Relaxed surfaces of Bi2InO5 (Pnma)

Miller indices refer to the conventional cell with roughly a = 8.0 Å, b = 3.8 Å, c = 16.3 Å. A slab's termination, or an adsorbate's site, needn't be the most stable one. Unless it was free, the lattice is the bulk crystal's, which may come from another functional.

A (203) slab with Bi2InO3 beyond the crystal's formula (32 Bi, 16 In and 78 O atoms), relaxed in r2SCAN:
126
Lattice="3.7337 0 0 0 40.0233 0 0 0 26.3211" pbc="T T F"
O 0.933 3.395 7.123
O 2.8 0.798 7.53
O 0.933 37.127 7.548
O 2.8 7.528 7.694
O 0.933 17.136 7.867
O 2.8 26.669 7.856
Bi 2.8 2.781 8.046
O 2.8 14.324 8.019
O 0.933 23.938 8.021
O 0.933 30.562 8.106
Bi 0.933 12.957 8.219
Bi 2.8 22.615 8.306
Bi 0.933 6.558 8.399
In 2.8 16.359 8.446
O 0.933 21.095 8.4
Bi 2.8 29.011 8.358
Bi 0.933 32.586 8.433
Bi 2.8 36.405 8.411
In 0.933 25.976 8.467
Bi 0.933 39.64 8.463
O 2.8 11.44 8.648
In 2.8 9.422 8.772
In 0.933 19.109 8.812
O 2.8 4.505 9.21
O 0.933 8.652 9.174
O 2.8 38.359 9.193
O 0.933 28.086 9.279
O 0.933 1.836 9.385
O 2.8 18.42 9.406
O 2.8 32.233 9.538
O 0.933 34.542 9.651
O 0.933 13.203 10.321
O 2.8 22.972 10.387
O 2.8 15.879 10.55
O 0.933 25.645 10.585
O 2.8 29.495 10.624
O 0.933 6.491 10.755
O 0.933 39.38 10.823
O 2.8 9.3 11.034
O 0.933 19.369 11.057
O 2.8 36.358 11.155
Bi 2.8 4.995 11.345
Bi 0.933 28.54 11.442
In 2.8 38.596 11.389
In 0.933 1.588 11.5
In 0.933 8.512 11.541
Bi 0.933 15.005 11.54
Bi 2.8 11.642 11.644
Bi 2.8 24.845 11.585
In 2.8 31.61 11.634
Bi 0.933 35.033 11.61
Bi 2.8 18.393 11.745
O 0.933 3.709 11.802
Bi 0.933 21.575 11.902
O 2.8 0.868 12.126
O 2.8 33.712 12.068
O 0.933 30.846 12.16
O 0.933 10.704 12.372
O 2.8 20.567 12.521
O 2.8 14.093 12.651
O 2.8 26.837 12.731
O 0.933 23.998 12.833
O 0.933 16.605 12.939
O 2.8 5.739 13.382
O 2.8 38.369 13.488
O 0.933 35.53 13.59
O 0.933 8.251 13.67
O 0.933 1.777 13.8
O 2.8 11.64 13.949
O 0.933 21.476 14.195
O 2.8 31.521 14.161
O 0.933 28.655 14.253
Bi 2.8 0.768 14.419
O 2.8 18.635 14.519
Bi 0.933 3.951 14.576
Bi 0.933 10.702 14.677
Bi 2.8 27.335 14.711
In 0.933 30.757 14.688
Bi 0.933 37.523 14.737
Bi 2.8 7.339 14.781
In 2.8 13.831 14.781
In 2.8 20.756 14.822
In 0.933 23.771 14.932
Bi 2.8 33.827 14.88
Bi 0.933 17.349 14.976
O 0.933 26.009 15.166
O 2.8 2.975 15.264
O 0.933 13.044 15.287
O 2.8 22.987 15.498
O 2.8 15.853 15.566
O 0.933 32.872 15.697
O 2.8 36.722 15.737
O 0.933 6.465 15.771
O 0.933 39.395 15.934
O 2.8 9.141 16
O 2.8 27.825 16.67
O 0.933 30.134 16.783
O 0.933 3.924 16.915
O 2.8 20.508 16.936
O 2.8 34.281 17.042
O 2.8 13.692 17.147
O 0.933 17.839 17.112
O 0.933 24.008 17.128
In 2.8 3.235 17.509
In 0.933 12.922 17.55
O 0.933 10.904 17.673
O 2.8 1.249 17.921
In 0.933 5.985 17.875
Bi 2.8 15.786 17.922
Bi 2.8 22.727 17.858
Bi 0.933 25.962 17.91
Bi 2.8 29.781 17.888
In 2.8 36.391 17.854
Bi 0.933 33.356 17.963
Bi 0.933 39.752 18.015
Bi 2.8 9.387 18.102
O 2.8 31.806 18.215
O 0.933 8.02 18.302
Bi 0.933 19.563 18.275
O 2.8 38.429 18.3
O 2.8 5.208 18.454
O 0.933 35.698 18.465
O 0.933 14.816 18.627
O 0.933 21.546 18.791
O 2.8 25.24 18.773
O 2.8 18.949 19.198

A (203) slab (32 Bi, 16 In and 80 O atoms), relaxed in r2SCAN:
128
Lattice="3.7337 0 0 0 40.0233 0 0 0 26.3211" pbc="T T F"
O 0.933 3.336 7.196
O 2.8 33.488 7.479
O 0.933 37.166 7.529
O 2.8 0.73 7.584
O 2.8 7.501 7.722
O 2.8 26.784 7.811
O 0.933 17.162 7.873
O 2.8 14.335 8.033
O 0.933 24.027 8.009
O 0.933 30.764 8
Bi 2.8 2.694 8.127
Bi 0.933 12.963 8.235
Bi 2.8 22.698 8.286
Bi 2.8 36.279 8.3
Bi 0.933 6.517 8.414
In 2.8 16.383 8.445
O 0.933 21.153 8.429
In 0.933 26.093 8.395
Bi 2.8 29.175 8.351
Bi 0.933 32.744 8.484
Bi 0.933 39.462 8.48
O 2.8 11.424 8.668
In 2.8 9.399 8.789
In 0.933 19.154 8.806
O 2.8 4.484 9.228
O 0.933 8.624 9.2
O 0.933 28.203 9.194
O 2.8 38.275 9.209
O 0.933 1.814 9.445
O 2.8 18.456 9.396
O 0.933 34.62 9.545
O 2.8 32.203 9.739
O 0.933 13.219 10.337
O 2.8 23.043 10.376
O 2.8 15.896 10.547
O 0.933 25.687 10.533
O 2.8 29.482 10.614
O 0.933 6.446 10.768
O 0.933 39.298 10.874
O 2.8 9.281 11.056
O 0.933 19.401 11.054
O 2.8 36.325 11.21
Bi 2.8 4.941 11.358
Bi 0.933 28.533 11.415
In 2.8 38.514 11.416
In 0.933 1.515 11.532
In 0.933 8.479 11.547
Bi 0.933 15.019 11.54
Bi 2.8 24.924 11.55
Bi 2.8 11.624 11.645
Bi 0.933 35.038 11.634
Bi 2.8 18.431 11.741
In 2.8 31.605 11.728
O 0.933 3.659 11.847
Bi 0.933 21.617 11.861
O 2.8 33.762 12.131
O 2.8 0.792 12.178
O 0.933 30.763 12.236
O 0.933 10.694 12.376
O 2.8 20.612 12.485
O 2.8 14.109 12.644
O 2.8 26.811 12.632
O 0.933 24.091 12.757
O 0.933 16.605 12.939
O 2.8 5.739 13.382
O 2.8 38.276 13.564
O 0.933 8.235 13.677
O 0.933 35.557 13.689
O 0.933 1.732 13.836
O 2.8 11.65 13.946
O 0.933 21.552 14.143
O 2.8 31.605 14.085
O 0.933 28.605 14.19
Bi 2.8 0.727 14.46
O 2.8 18.685 14.474
Bi 0.933 3.913 14.58
In 0.933 30.762 14.593
Bi 0.933 10.72 14.676
Bi 2.8 27.33 14.687
Bi 2.8 7.325 14.781
In 2.8 13.865 14.774
In 2.8 20.829 14.789
Bi 0.933 37.444 14.772
In 0.933 23.853 14.905
Bi 2.8 33.834 14.906
Bi 0.933 17.403 14.963
O 0.933 26.043 15.111
O 2.8 2.943 15.267
O 0.933 13.063 15.265
O 2.8 23.07 15.447
O 2.8 15.898 15.553
O 0.933 32.885 15.708
O 0.933 6.448 15.774
O 2.8 36.681 15.789
O 0.933 39.324 15.945
O 2.8 9.125 15.984
O 0.933 30.164 16.582
O 2.8 27.748 16.776
O 0.933 3.888 16.926
O 2.8 20.53 16.876
O 2.8 13.72 17.122
O 0.933 17.86 17.093
O 0.933 24.093 17.112
O 2.8 34.164 17.127
In 2.8 3.19 17.515
In 0.933 12.945 17.532
O 0.933 10.92 17.653
Bi 2.8 22.905 17.841
Bi 2.8 29.623 17.837
O 2.8 1.191 17.893
In 0.933 5.961 17.876
Bi 2.8 15.827 17.907
In 2.8 36.275 17.926
Bi 0.933 26.088 18.022
Bi 0.933 33.193 17.97
Bi 0.933 39.669 18.036
Bi 2.8 9.381 18.086
Bi 0.933 19.65 18.194
O 0.933 8.009 18.288
O 2.8 31.603 18.321
O 2.8 38.34 18.312
O 2.8 5.182 18.449
O 0.933 35.583 18.51
O 0.933 14.843 18.6
O 0.933 21.614 18.737
O 2.8 25.201 18.792
O 0.933 28.879 18.842
O 2.8 19.007 19.125

A (203) slab (32 Bi, 16 In and 80 O atoms), relaxed in r2SCAN:
128
Lattice="3.7337 0 0 0 40.0233 0 0 0 28.0978" pbc="T T F"
O 0.933 25.362 8.224
O 2.8 16.097 8.411
O 0.933 3.02 8.525
O 0.933 13.291 8.534
O 2.8 9.392 8.562
O 0.933 39.225 8.604
O 0.933 6.64 8.707
O 2.8 29.726 8.69
O 2.8 36.457 8.804
Bi 2.8 5.322 8.919
O 0.933 19.475 8.851
In 0.933 8.677 9.145
Bi 0.933 35.127 9.087
Bi 2.8 11.695 9.181
In 2.8 38.487 9.203
Bi 0.933 15.147 9.286
Bi 2.8 25.055 9.304
Bi 0.933 28.76 9.448
In 0.933 1.19 9.472
Bi 2.8 18.387 9.544
Bi 0.933 21.543 9.621
O 2.8 33.639 9.615
O 0.933 3.93 9.689
In 2.8 31.623 9.692
O 0.933 10.746 9.996
O 2.8 0.562 10.096
O 2.8 26.88 10.237
O 0.933 30.884 10.159
O 2.8 20.743 10.265
O 2.8 14.467 10.489
O 0.933 16.894 10.466
O 0.933 24.088 10.575
O 2.8 5.588 11.041
O 0.933 35.479 11.17
O 0.933 8.207 11.259
O 2.8 38.075 11.313
O 2.8 11.871 11.479
O 0.933 1.767 11.643
O 0.933 28.775 11.801
O 0.933 21.484 11.896
O 2.8 31.613 11.974
O 2.8 18.675 12.093
Bi 2.8 7.378 12.246
Bi 0.933 10.922 12.255
Bi 0.933 3.948 12.369
Bi 0.933 37.327 12.35
Bi 2.8 0.76 12.452
Bi 2.8 27.269 12.461
In 0.933 30.814 12.48
Bi 2.8 33.899 12.497
In 2.8 13.931 12.551
Bi 0.933 17.315 12.647
In 2.8 20.823 12.572
In 0.933 23.807 12.687
O 2.8 16.015 13.035
O 0.933 25.932 12.977
O 2.8 3.009 13.104
O 0.933 13.137 13.077
O 2.8 23.022 13.282
O 0.933 33.001 13.277
O 0.933 6.558 13.422
O 2.8 9.197 13.37
O 0.933 39.145 13.43
O 2.8 36.544 13.501
O 0.933 30.487 14.597
O 0.933 17.812 14.728
O 2.8 20.45 14.676
O 2.8 27.887 14.668
O 0.933 3.986 14.815
O 2.8 34.031 14.821
O 2.8 13.872 15.021
O 0.933 23.999 14.994
O 2.8 1.077 15.121
O 0.933 10.994 15.062
In 2.8 3.201 15.411
In 0.933 6.185 15.526
Bi 2.8 9.694 15.45
In 0.933 13.077 15.547
Bi 0.933 26.249 15.646
Bi 0.933 33.132 15.601
In 2.8 36.218 15.618
Bi 0.933 39.763 15.637
Bi 2.8 23.061 15.729
Bi 2.8 29.705 15.748
Bi 2.8 16.087 15.843
Bi 0.933 19.631 15.851
O 0.933 8.334 16.005
O 0.933 35.419 16.124
O 2.8 5.525 16.202
O 2.8 38.257 16.297
O 2.8 25.241 16.455
O 0.933 15.138 16.619
O 2.8 18.802 16.839
O 0.933 28.957 16.785
O 2.8 31.552 16.928
O 0.933 21.42 17.057
O 2.8 2.92 17.523
O 2.8 10.115 17.632
O 0.933 12.542 17.609
O 0.933 6.265 17.833
O 0.933 0.128 17.861
O 2.8 36.148 17.938
O 0.933 26.446 18.001
O 2.8 16.262 18.102
O 2.8 23.078 18.409
In 0.933 35.409 18.406
Bi 2.8 5.466 18.477
O 0.933 33.393 18.482
Bi 0.933 8.621 18.554
In 2.8 25.818 18.626
Bi 2.8 38.272 18.65
Bi 0.933 1.953 18.794
Bi 2.8 11.861 18.812
Bi 0.933 15.313 18.917
In 0.933 28.545 18.895
In 2.8 18.331 18.952
Bi 2.8 31.905 19.011
O 2.8 7.533 19.246
Bi 0.933 21.687 19.179
O 0.933 30.575 19.294
O 2.8 20.368 19.391
O 0.933 37.306 19.408
O 0.933 17.617 19.536
O 2.8 27.807 19.494
O 2.8 13.717 19.564
O 2.8 23.988 19.572
O 0.933 10.911 19.686
O 2.8 1.647 19.874

A (203) slab with Bi2O2 beyond the crystal's formula (34 Bi, 16 In and 82 O atoms), relaxed in r2SCAN:
132
Lattice="3.7337 0 0 0 40.0233 0 0 0 29.2611" pbc="T T F"
O 0.933 14.948 7.406
O 2.8 4.374 7.552
O 0.933 1.668 7.688
O 0.933 8.282 7.892
Bi 2.8 0.383 8.027
O 0.933 38.906 8.035
Bi 2.8 6.749 8.107
In 0.933 3.708 8.163
Bi 0.933 10.323 8.189
Bi 2.8 14.33 8.295
Bi 0.933 17.547 8.643
In 0.933 36.994 8.666
O 2.8 36.14 8.928
O 0.933 5.766 9.006
O 2.8 16.377 8.994
O 2.8 9.97 9.287
O 0.933 12.27 9.385
O 0.933 19.318 9.675
O 2.8 0.646 10.111
O 0.933 3.232 10.267
O 2.8 7.213 10.333
O 0.933 16.664 10.742
O 2.8 33.583 10.696
O 0.933 37.027 10.78
O 0.933 30.861 10.93
O 2.8 14.088 10.951
O 2.8 26.967 10.955
O 0.933 24.193 11.127
Bi 0.933 6.238 11.168
Bi 2.8 2.538 11.299
Bi 0.933 12.761 11.343
Bi 2.8 22.829 11.339
In 2.8 9.331 11.374
Bi 2.8 35.878 11.36
In 2.8 16.303 11.471
In 0.933 26.225 11.528
Bi 2.8 29.245 11.55
In 0.933 19.313 11.715
Bi 0.933 32.709 11.673
Bi 0.933 39.232 11.742
O 2.8 11.449 11.811
O 0.933 8.555 11.875
O 0.933 21.423 12.097
O 2.8 18.394 12.175
O 2.8 4.526 12.256
O 0.933 28.335 12.38
O 2.8 38.255 12.376
O 0.933 1.679 12.524
O 0.933 34.546 12.691
O 2.8 32.077 12.864
O 0.933 13.185 13.355
O 2.8 23.269 13.419
O 2.8 15.767 13.536
O 0.933 25.905 13.672
O 2.8 9.258 13.807
O 0.933 6.344 13.945
O 2.8 29.475 13.865
O 0.933 19.381 13.971
O 0.933 39.217 14.032
In 0.933 8.456 14.335
Bi 2.8 4.992 14.358
Bi 0.933 21.591 14.509
O 2.8 36.296 14.503
Bi 2.8 11.488 14.621
Bi 0.933 15.005 14.629
Bi 2.8 25.019 14.632
Bi 0.933 28.536 14.64
In 2.8 38.463 14.601
In 0.933 1.56 14.66
O 0.933 3.728 14.759
Bi 2.8 18.433 14.752
In 2.8 31.567 14.927
Bi 0.933 35.031 14.903
O 2.8 0.806 15.229
O 2.8 20.643 15.29
O 2.8 33.679 15.317
O 0.933 10.548 15.396
O 0.933 30.765 15.454
O 2.8 14.119 15.589
O 0.933 24.256 15.726
O 0.933 16.755 15.842
O 2.8 26.839 15.906
O 0.933 7.946 16.397
O 2.8 5.477 16.57
O 2.8 38.344 16.737
O 0.933 1.769 16.885
O 2.8 11.688 16.881
O 0.933 35.497 17.005
O 0.933 21.629 17.087
O 2.8 18.6 17.165
O 2.8 31.468 17.386
Bi 2.8 0.792 17.519
In 2.8 20.71 17.546
O 0.933 28.574 17.451
Bi 2.8 7.314 17.588
Bi 0.933 10.779 17.712
In 2.8 13.798 17.734
In 0.933 23.72 17.79
Bi 0.933 4.145 17.901
Bi 0.933 17.195 17.922
Bi 2.8 27.263 17.918
In 0.933 30.692 17.887
Bi 0.933 37.485 17.962
O 2.8 15.83 18.134
Bi 2.8 33.785 18.093
O 2.8 9.163 18.331
O 0.933 13.056 18.306
O 0.933 25.935 18.31
O 2.8 2.996 18.481
O 2.8 23.359 18.519
O 0.933 6.44 18.565
O 0.933 32.81 18.928
O 2.8 36.791 18.995
O 0.933 39.378 19.15
O 2.8 20.705 19.586
O 2.8 27.753 19.877
O 0.933 30.054 19.975
O 0.933 3.883 20.333
O 0.933 23.646 20.267
O 2.8 34.257 20.256
In 2.8 3.03 20.595
Bi 2.8 22.476 20.618
Bi 0.933 25.693 20.966
Bi 2.8 29.7 21.072
In 2.8 36.315 21.098
O 2.8 1.118 21.226
Bi 0.933 33.274 21.154
Bi 0.933 39.64 21.234
O 2.8 31.742 21.369
O 2.8 38.355 21.573
O 0.933 35.65 21.709
O 2.8 25.076 21.855

A (101) slab with N added as an adsorbate (16 Bi, 8 In, 1 N and 40 O atoms), relaxed in RPBE with the first 32 atoms held:
65
Lattice="7.6014 0 0 0 18.4258 0 0 0 20.9851" pbc="T T F"
O 0.95 0.304 6.005
O 4.751 0.304 6.005
O 0.95 3.237 6.138
O 4.751 3.237 6.138
In 0.95 16.708 6.249
In 4.751 16.708 6.249
Bi 2.851 1.851 6.308
Bi 6.651 1.851 6.308
O 2.851 15.732 6.269
O 6.651 15.732 6.269
O 2.851 6.033 6.62
O 6.651 6.033 6.62
In 0.95 5.157 7.055
In 4.751 5.157 7.055
O 0.95 9.88 7.378
O 4.751 9.88 7.378
O 2.851 12.717 7.604
O 6.651 12.717 7.604
Bi 2.851 8.136 7.783
Bi 6.651 8.136 7.783
O 0.95 16.074 8.288
O 4.751 16.074 8.288
O 0.95 7.006 8.423
O 4.751 7.006 8.423
O 2.851 1.695 8.505
O 6.651 1.695 8.505
Bi 0.95 11.599 8.494
Bi 4.751 11.599 8.494
Bi 2.851 14.886 8.499
Bi 6.651 14.886 8.499
O 0.95 4.184 9.007
O 4.751 4.184 9.007
Bi 5.044 0.238 9.387
Bi 1.168 0.091 9.579
O 2.892 10.865 9.579
O 6.58 10.851 9.584
Bi 6.71 3.599 10.032
O 2.81 8.101 10.042
O 4.682 13.299 9.985
Bi 2.912 3.214 10.13
O 6.701 8.061 10.054
O 0.831 13.458 10.097
O 2.884 17.463 10.362
O 6.712 17.82 10.606
Bi 4.653 6.889 10.741
Bi 0.927 6.95 10.675
O 4.519 1.646 10.958
O 6.946 5.581 11.126
O 1.646 1.474 11.229
O 2.478 5.766 11.356
In 6.606 9.845 11.441
In 2.875 9.86 11.469
O 0.923 8.915 11.918
O 4.761 8.89 11.902
In 3.207 0.217 12.134
Bi 4.595 13.132 12.12
Bi 0.502 13.414 12.165
O 6.621 14.925 12.206
O 6.46 11.911 12.342
O 3.118 11.662 12.497
In 6.372 17 12.552
O 1.101 17.683 13.173
O 4.553 17.634 13.256
N 0.945 17.468 14.438
O 7.406 17.039 14.719

A (101) slab with N added as an adsorbate (16 Bi, 8 In, 1 N and 40 O atoms), relaxed in RPBE with the first 32 atoms held:
65
Lattice="7.6014 0 0 0 18.4258 0 0 0 20.9851" pbc="T T F"
O 0.95 0.304 6.005
O 4.751 0.304 6.005
O 0.95 3.237 6.138
O 4.751 3.237 6.138
In 0.95 16.708 6.249
In 4.751 16.708 6.249
Bi 2.851 1.851 6.308
Bi 6.651 1.851 6.308
O 2.851 15.732 6.269
O 6.651 15.732 6.269
O 2.851 6.033 6.62
O 6.651 6.033 6.62
In 0.95 5.157 7.055
In 4.751 5.157 7.055
O 0.95 9.88 7.378
O 4.751 9.88 7.378
O 2.851 12.717 7.604
O 6.651 12.717 7.604
Bi 2.851 8.136 7.783
Bi 6.651 8.136 7.783
O 0.95 16.074 8.288
O 4.751 16.074 8.288
O 0.95 7.006 8.423
O 4.751 7.006 8.423
O 2.851 1.695 8.505
O 6.651 1.695 8.505
Bi 0.95 11.599 8.494
Bi 4.751 11.599 8.494
Bi 2.851 14.886 8.499
Bi 6.651 14.886 8.499
O 0.95 4.184 9.007
O 4.751 4.184 9.007
Bi 0.95 0.314 9.529
O 2.859 10.745 9.512
O 6.643 10.745 9.512
O 4.751 13.298 9.913
Bi 2.808 3.364 10.045
Bi 6.694 3.364 10.045
O 2.823 7.95 10.043
O 6.679 7.95 10.043
O 0.95 13.175 9.98
Bi 4.751 0.21 10.319
Bi 0.95 6.77 10.656
Bi 4.751 6.81 10.703
O 2.576 17.821 10.747
O 6.926 17.821 10.747
O 0.95 2.091 10.824
O 4.751 2.223 11.043
O 2.527 5.419 11.143
O 6.975 5.419 11.143
In 2.819 9.716 11.436
In 6.683 9.716 11.436
O 4.751 8.868 11.838
O 0.95 8.632 11.927
Bi 4.751 13.236 12.111
Bi 0.95 12.919 12.175
O 3.11 14.674 12.303
O 6.392 14.674 12.303
O 2.592 11.555 12.406
O 6.909 11.555 12.406
In 2.926 16.707 12.479
In 6.575 16.707 12.479
O 4.751 17.733 12.505
N 0.95 17.048 13.719
O 0.95 17.388 14.877

A (101) slab with N added as an adsorbate (16 Bi, 8 In, 1 N and 40 O atoms), relaxed in RPBE with the first 32 atoms held:
65
Lattice="7.6014 0 0 0 18.4258 0 0 0 20.9851" pbc="T T F"
O 0.95 0.304 6.005
O 4.751 0.304 6.005
O 0.95 3.237 6.138
O 4.751 3.237 6.138
In 0.95 16.708 6.249
In 4.751 16.708 6.249
Bi 2.851 1.851 6.308
Bi 6.651 1.851 6.308
O 2.851 15.732 6.269
O 6.651 15.732 6.269
O 2.851 6.033 6.62
O 6.651 6.033 6.62
In 0.95 5.157 7.055
In 4.751 5.157 7.055
O 0.95 9.88 7.378
O 4.751 9.88 7.378
O 2.851 12.717 7.604
O 6.651 12.717 7.604
Bi 2.851 8.136 7.783
Bi 6.651 8.136 7.783
O 0.95 16.074 8.288
O 4.751 16.074 8.288
O 0.95 7.006 8.423
O 4.751 7.006 8.423
O 2.851 1.695 8.505
O 6.651 1.695 8.505
Bi 0.95 11.599 8.494
Bi 4.751 11.599 8.494
Bi 2.851 14.886 8.499
Bi 6.651 14.886 8.499
O 0.95 4.184 9.007
O 4.751 4.184 9.007
O 2.78 10.693 9.521
O 6.717 10.709 9.51
Bi 2.839 3.356 9.909
Bi 0.912 18.096 9.878
Bi 4.662 18.365 9.921
Bi 6.383 3.168 9.978
O 0.946 13.219 10.005
O 2.84 7.851 10.12
O 6.653 7.857 10.089
O 4.735 13.446 10.091
O 2.833 17.074 10.173
O 6.598 17.111 10.174
Bi 0.997 6.778 10.677
Bi 4.713 6.899 10.715
O 4.514 2.115 10.805
O 2.89 5.018 11.106
O 1.316 2.107 11.207
In 6.71 9.748 11.42
In 2.786 9.795 11.462
O 4.732 8.905 11.795
O 0.965 8.725 11.869
O 0.92 17.421 12.105
O 4.706 17.688 12.143
Bi 0.921 12.95 12.204
Bi 4.727 13.206 12.243
In 2.881 16.58 12.275
In 6.544 16.593 12.257
O 6.883 11.57 12.437
O 2.606 11.619 12.458
N 1.409 2.324 12.61
O 3.088 14.638 12.734
O 6.363 14.651 12.73
O 0.419 1.973 13.182

A (114) slab (32 Bi, 16 In and 80 O atoms), relaxed in r2SCAN with the first 45 atoms held:
128
Lattice="8.7276 0 0 -2.3386 21.0398 0 0 0 24.6868" pbc="T T F"
O 1.427 0.158 10.506
O 6.089 6.58 10.677
In 2.346 15.827 10.717
O 6.59 3.145 10.805
Bi 3.358 12.013 10.844
O 0.55 17.265 10.811
In 4.314 8.217 10.951
In 5.269 4.775 11.354
Bi 6.225 0.979 11.461
O 2.994 9.847 11.5
O 6.695 16.767 11.494
O 3.495 6.411 11.628
In 4.899 18.204 11.588
O -0.571 12.834 11.798
O 5.144 12.134 12.047
Bi 5.821 14.782 11.987
O 3.493 19.762 12.023
O 0.921 5.705 12.141
Bi 6.923 10.931 12.139
Bi 7.789 7.152 12.204
O -0.019 9.726 12.232
O 4.121 16.386 12.28
O 5.72 8.921 12.407
O 2.267 1.905 12.486
O 1.527 15.48 12.614
O 8.005 1.101 12.661
Bi 0.198 3.674 12.689
O 7.066 5.121 12.752
O 0.504 19.732 12.846
Bi -1.276 20.935 12.754
O 2.154 12.104 12.87
Bi -0.173 17.084 12.907
O 6.219 19.032 13.095
O 4.491 4.415 13.265
In 0.749 13.662 13.306
O 4.993 0.979 13.394
Bi 1.761 9.848 13.432
O -1.047 15.099 13.4
In 2.717 6.051 13.539
In 3.672 2.61 13.942
Bi 2.289 19.853 14.05
O 1.397 7.682 14.088
O 5.098 14.601 14.082
O 1.898 4.246 14.216
In 3.301 16.039 14.176
O 1.564 8.081 7.013
O 5.419 19.786 7.346
O 2.691 5.338 7.393
Bi 3.554 7.417 7.375
Bi 6.189 0.161 7.625
O 5.794 2.917 7.805
O 7.568 8.875 7.822
O -1.333 12.239 7.948
Bi 4.119 4.032 8.054
O 5.224 5.834 8.058
O 5.04 16.128 8.062
O 2.776 19.488 8.132
O 2.729 2.365 8.205
In 4.35 18.012 8.284
Bi 5.009 14.001 8.392
In 6.245 10.424 8.525
Bi 0.831 9.163 8.613
In 6.858 7.061 8.79
O -0.31 18.887 8.774
Bi 7.777 3.249 8.947
O 8.066 5.256 8.942
In -1.976 20.167 8.985
O 5.239 8.696 9.071
O 4.577 11.728 9.151
O 2.826 7.687 9.342
O 7.256 0.383 9.468
Bi -1.114 16.784 9.455
Bi -0.312 12.951 9.643
O 1.564 11.98 9.671
O 6.65 14.283 9.668
O 0.594 14.844 9.676
O 5.828 18.478 9.76
O 0.118 7.566 9.887
O 3.08 17.605 9.948
Bi 1.584 5.922 9.984
Bi 1.486 19.247 10.023
O 3.766 3.902 10.157
O 7.4 10.928 10.167
O 4.34 0.892 10.289
Bi 2.582 2.017 10.277
O 3.701 14.166 10.253
O 0.856 3.198 10.454
O 6.604 10.755 14.28
O 7.084 7.551 14.391
O 3.803 9.985 14.465
Bi 5.476 8.821 14.595
O 1.951 17.678 14.616
O 0.772 0.134 14.774
Bi 6.102 5.02 14.845
O 4.19 6.953 14.898
Bi 4.091 12.481 14.868
O 2.519 14.228 14.906
O -0.231 13.271 15.089
O 4.993 16.915 15.199
O 3.983 19.842 15.151
O 8.068 3.646 15.251
Bi 5.864 18.8 15.263
O 5.424 2.969 15.418
Bi 6.681 15.018 15.427
O -0.897 17.429 15.389
O 1.123 20.249 15.828
O 2.982 2.474 15.935
Bi 7.382 1.716 15.972
Bi 0.543 7.57 16.061
O 0.19 10.069 16.1
In -1.211 11.665 16.06
In 2.077 0.655 16.248
In 1.262 3.844 16.181
O 5.842 12.902 16.168
Bi 0.821 17.677 16.523
O 5.464 8.682 16.64
O 2.669 12.093 16.586
In 1.262 13.75 16.569
O 1.779 5.788 16.662
O 2.219 8.55 16.863
O 0.927 15.689 17.028
O 0.633 1.923 17.056
O 5.168 5.186 17.054
Bi 3.946 7.14 17.087
Bi 4.724 3.198 17.483
Bi 1.538 10.655 17.645
O 0.107 12.318 17.662
O 6.579 2.338 17.797

A (011) slab (24 Bi, 12 In and 60 O atoms), relaxed in r2SCAN with the first 32 atoms held:
96
Lattice="7.8887 0 0 0 16.5646 0 0 0 24.7124" pbc="T T F"
O 3.009 3.72 10.868
O 0.936 12.002 10.868
Bi 1.033 4.563 11.063
Bi 4.977 4.561 11.062
Bi 2.911 12.845 11.063
Bi 6.856 12.844 11.062
O 6.953 5.404 11.257
O 4.88 13.686 11.257
O 2.951 8.258 11.918
O 0.993 16.541 11.918
O 4.931 0.238 11.978
O 6.902 8.52 11.978
Bi 2.874 1.358 12.237
In 6.919 1.37 12.24
Bi 1.071 9.641 12.237
In 4.914 9.653 12.24
O 0.585 2.807 12.573
O 5.458 2.932 12.601
O 3.36 11.089 12.573
O 6.375 11.214 12.601
O 1.513 5.351 13.161
O 4.529 5.475 13.19
O 2.431 13.633 13.161
O 7.304 13.757 13.19
In 2.974 6.912 13.522
Bi 6.818 6.924 13.525
In 0.97 15.194 13.522
Bi 5.015 15.206 13.525
O 6.896 0.024 13.845
O 0.987 8.045 13.784
O 4.937 8.306 13.845
O 2.958 16.327 13.784
Bi 1.246 5.383 7.671
Bi 2.698 13.665 7.671
O 3.195 4.089 7.84
Bi 5.097 5.277 7.831
O 0.749 12.371 7.84
Bi 6.736 13.56 7.831
Bi 2.607 1.962 7.88
Bi 1.337 10.244 7.88
O 0.64 0.65 7.976
O 5.081 1.166 8.025
O 7.137 6.135 8.004
O 3.304 8.932 7.976
O 6.752 9.448 8.025
O 4.696 14.418 8.004
O 0.695 3.385 8.269
O 3.249 11.667 8.269
In 6.934 2.037 8.438
In 4.899 10.319 8.438
O 5.759 3.772 9.173
O 6.074 12.054 9.173
O 1.651 6.258 9.589
Bi 6.967 7.979 9.614
O 2.294 14.54 9.589
Bi 4.866 16.261 9.614
O 4.583 6.274 9.675
O 7.25 14.556 9.675
O 2.81 0.89 9.766
In 3.075 7.916 9.814
O 1.135 9.172 9.766
In 0.87 16.198 9.814
O 6.923 0.917 10.208
O 4.91 9.2 10.208
O 3.048 2.929 14.203
O 0.896 11.211 14.203
Bi 1.048 3.716 14.588
Bi 4.996 3.691 14.583
Bi 2.897 11.998 14.588
Bi 6.837 11.974 14.583
O 6.942 4.549 14.829
O 4.891 12.832 14.829
O 2.972 7.633 15.465
O 0.973 15.915 15.465
O 0.713 1.97 15.636
O 3.231 10.252 15.636
O 5.39 2.015 15.664
O 6.853 7.536 15.722
O 6.443 10.297 15.664
O 4.98 15.819 15.722
In 6.97 0.587 15.854
In 4.863 8.869 15.854
Bi 2.822 0.459 15.989
Bi 1.122 8.741 15.989
O 1.554 4.882 16.144
O 2.39 13.164 16.144
O 4.646 5.041 16.199
O 7.187 13.323 16.199
In 2.952 6.205 16.971
In 0.992 14.488 16.971
Bi 6.445 6.033 17.09
Bi 5.387 14.315 17.09
O 4.805 7.363 17.494
O 7.028 15.646 17.494
O 1.28 7.291 17.562
O 2.664 15.573 17.562
